Relaxed point defects in As2O3 (P21/c)

Each is one defect in a periodic cell, named by the atoms that it adds and removes. Nearby atoms may have rearranged, and its site needn't be the most stable one. Unless it was free, the lattice is the bulk crystal's, which may come from another functional.

F in place of one O atom (As32FO47, charge +1), loosely relaxed in r2SCAN+rVV10:
80
Lattice="8.6244 0 -5.2803 -0.8514 0 -10.5378 0 12.8451 0" pbc="T T T"
O 7.157 11.54 -14.981
O 6.35 5.183 -14.073
As 5.689 8.281 -14.048
O 7.395 8.153 -13.499
O 5.402 9.973 -13.526
O 4.082 4.693 -12.945
F 6.102 2.915 -12.643
O 5.107 7.503 -12.471
As 5.745 4.89 -12.443
As 1.472 1.275 -11.906
As 5.987 1.149 -11.789
As 3.413 7.688 -11.834
As 7.931 7.697 -11.833
As 3.642 10.972 -11.364
O 4.305 1.299 -11.35
O 3.552 9.225 -10.944
O 7.833 9.233 -10.946
O 5.356 11.263 -10.859
O 0.801 11.032 -10.825
O 2.015 1.811 -10.267
O 6.556 1.68 -10.216
O 4.003 3.639 -10.173
O -0.496 3.657 -10.189
As -0.759 1.925 -9.73
As 3.708 1.936 -9.71
O 3.069 11.55 -9.741
O 7.607 11.556 -9.707
As -0.503 5.184 -9.287
As 3.933 5.17 -9.25
As 1.356 11.568 -9.195
As 5.901 11.589 -9.146
O 2.218 5.142 -8.709
O 6.739 5.12 -8.747
As 1.557 8.324 -8.717
As 6.073 8.285 -8.738
O 1.292 10.047 -8.269
O 5.773 10.015 -8.343
O 3.275 8.197 -8.209
O 7.795 8.194 -8.217
O -0.056 4.642 -7.628
O 4.474 4.63 -7.621
O 1.934 2.789 -7.543
O 6.465 2.787 -7.525
As 1.668 4.515 -7.093
As 6.201 4.521 -7.112
O 1.013 7.697 -7.095
O 5.527 7.688 -7.11
As 1.903 1.25 -6.635
As 6.435 1.272 -6.583
As 3.814 7.686 -6.564
As 8.331 7.677 -6.573
O 0.186 1.25 -6.08
As 4.032 10.942 -6.054
As 8.552 10.933 -6.076
As -0.479 10.961 -6.064
O 4.719 1.268 -6.046
O 8.273 9.205 -5.655
O 3.753 9.212 -5.647
O 1.238 11.044 -5.544
O 5.754 11.027 -5.526
O 2.424 1.791 -4.991
O 6.986 1.833 -4.947
O -0.141 3.584 -4.913
O 4.417 3.623 -4.905
As 4.137 1.897 -4.452
As -0.306 1.865 -4.446
O 3.483 11.558 -4.433
As 4.314 5.181 -4.071
As -0.177 5.135 -4.014
As 6.302 11.527 -3.887
As 1.768 11.566 -3.896
O 2.635 5.147 -3.474
As 1.974 8.316 -3.439
O 1.699 10.035 -2.99
O 3.699 8.212 -2.918
O 0.367 4.619 -2.373
O 2.38 2.809 -2.276
As 2.081 4.534 -1.849
O 1.422 7.679 -1.827
O 0.615 1.295 -0.809

F in place of one O atom (As32FO47, charge -1), loosely relaxed in r2SCAN+rVV10:
80
Lattice="8.6244 0 -5.2803 -0.8514 0 -10.5378 0 12.8451 0" pbc="T T T"
O 7.121 11.576 -15.017
As 7.873 5.066 -14.516
As 5.62 8.321 -13.964
O 6.22 4.749 -13.929
O 7.339 8.136 -13.471
O 5.404 10.056 -13.532
F 7.518 2.575 -12.964
O 3.96 4.648 -12.786
O 5.07 7.73 -12.339
As 5.788 1.677 -12.231
As 5.655 4.241 -12.233
As 3.361 7.723 -11.793
As 7.884 7.67 -11.807
As 8.097 10.95 -11.369
O 4.171 1.222 -11.345
As 3.58 11.001 -11.347
O 7.74 9.232 -10.952
O 3.292 9.269 -10.909
O 0.767 11.102 -10.833
O 5.296 11.078 -10.829
O 6.511 1.743 -10.533
O 1.934 1.786 -10.306
O 4.009 3.588 -10.192
O -0.33 3.557 -10.069
As 3.656 1.844 -9.771
As 8.139 1.82 -9.849
As -0.608 1.809 -9.711
O 3.021 11.602 -9.725
O 7.563 11.563 -9.743
As 3.991 5.125 -9.28
As 1.307 11.606 -9.183
As 5.852 11.632 -9.212
O 6.786 5.074 -8.783
O 2.288 5.174 -8.739
As 1.509 8.322 -8.69
As 6.053 8.371 -8.736
O 1.237 10.059 -8.3
O 5.78 10.094 -8.29
O 3.238 8.239 -8.192
O 7.774 8.256 -8.221
O 4.538 4.591 -7.641
O 0.003 4.95 -7.593
O 6.539 2.773 -7.503
O 1.838 2.852 -7.525
As 6.263 4.506 -7.135
As 1.681 4.601 -7.117
O 5.508 7.724 -7.123
O 0.98 7.777 -7.045
As 1.973 1.315 -6.619
As 3.801 7.688 -6.57
As 8.303 7.702 -6.583
As 6.551 1.274 -6.526
As 4.006 10.939 -6.079
As 8.527 10.962 -6.097
O 0.335 1.043 -5.989
O 4.821 1.287 -6.013
O 8.274 9.231 -5.658
O 3.74 9.208 -5.641
O 1.192 10.936 -5.55
O 5.72 11.022 -5.55
O 2.53 1.883 -4.997
O -0.05 3.538 -4.963
O 7.084 1.832 -4.9
O 4.534 3.685 -4.865
O 3.436 11.566 -4.472
As 4.225 1.961 -4.444
As -0.129 5.074 -4.067
As 4.443 5.199 -3.92
As 1.713 11.575 -3.95
As 6.265 11.586 -3.921
O 2.688 5.207 -3.485
As 1.962 8.341 -3.438
O 1.691 10.068 -2.986
O 3.676 8.238 -2.905
O 0.416 4.617 -2.408
O 2.459 2.841 -2.324
As 2.138 4.549 -1.872
O 1.395 7.706 -1.833
As 2.313 1.286 -1.455
O 0.6 1.347 -0.98

F in place of one O atom (As32FO47, atomic moments summing to 0.6 μB), loosely relaxed in r2SCAN+rVV10:
80
Lattice="8.6244 0 -5.2803 -0.8514 0 -10.5378 0 12.8451 0" pbc="T T T"
O 7.135 11.57 -14.962
O 6.42 5.434 -14.103
As 5.629 8.372 -13.971
O 5.32 10.089 -13.515
O 7.345 8.312 -13.437
F 6.022 3.124 -13.032
O 4.101 4.885 -13.001
As 5.814 4.81 -12.524
O 5.067 7.72 -12.36
As 1.499 1.28 -11.922
As 3.339 7.634 -11.845
As 7.904 7.68 -11.844
As 6.103 0.839 -11.665
O 4.355 1.131 -11.309
As 3.609 10.868 -11.3
As 8.115 10.891 -11.289
O 3.151 9.163 -10.955
O 7.912 9.154 -10.858
O 0.772 11.113 -10.813
O 5.291 10.71 -10.683
O 2.073 1.76 -10.285
O 6.608 1.728 -10.174
O 4.066 3.569 -10.245
O -0.551 3.697 -10.216
As 3.788 1.853 -9.747
As -0.757 1.964 -9.738
O 3.04 11.513 -9.695
O 7.576 11.45 -9.65
As 3.983 5.09 -9.317
As -0.472 5.24 -9.332
As 5.843 11.495 -9.159
As 1.329 11.595 -9.164
O 2.262 5.069 -8.783
O 6.765 5.132 -8.768
As 1.529 8.343 -8.73
As 6.046 8.322 -8.659
O 1.218 10.055 -8.273
O 7.767 8.15 -8.16
O 3.249 8.275 -8.193
O 5.843 10.032 -8.127
O 4.508 4.551 -7.677
O -0.024 4.667 -7.681
O 1.888 2.758 -7.556
O 6.549 2.793 -7.54
As 1.696 4.497 -7.152
As 6.227 4.519 -7.142
O 5.473 7.644 -7.072
O 0.985 7.677 -7.126
As 1.927 1.25 -6.603
As 6.467 1.266 -6.628
As 3.754 7.708 -6.554
As 8.333 7.682 -6.518
O 4.754 1.295 -6.084
As 8.527 10.971 -6.058
O 0.23 1.207 -6.01
As 4.018 10.971 -6.046
O 3.758 9.238 -5.628
O 8.291 9.235 -5.64
O 1.218 11.044 -5.522
O 5.732 11.105 -5.516
O 7.006 1.796 -4.988
O 2.487 1.855 -4.998
O -0.094 3.622 -4.946
O 4.503 3.652 -4.918
As 4.205 1.929 -4.471
As -0.3 1.908 -4.414
O 3.456 11.592 -4.43
As 4.332 5.236 -4.132
As -0.152 5.159 -4.043
As 1.745 11.568 -3.879
As 6.275 11.622 -3.878
O 2.647 5.144 -3.539
As 1.936 8.303 -3.447
O 3.663 8.123 -2.964
O 1.723 10.027 -2.978
O 0.404 4.631 -2.406
O 2.446 2.828 -2.276
As 2.124 4.554 -1.895
O 1.408 7.671 -1.821
O 0.647 1.337 -0.818
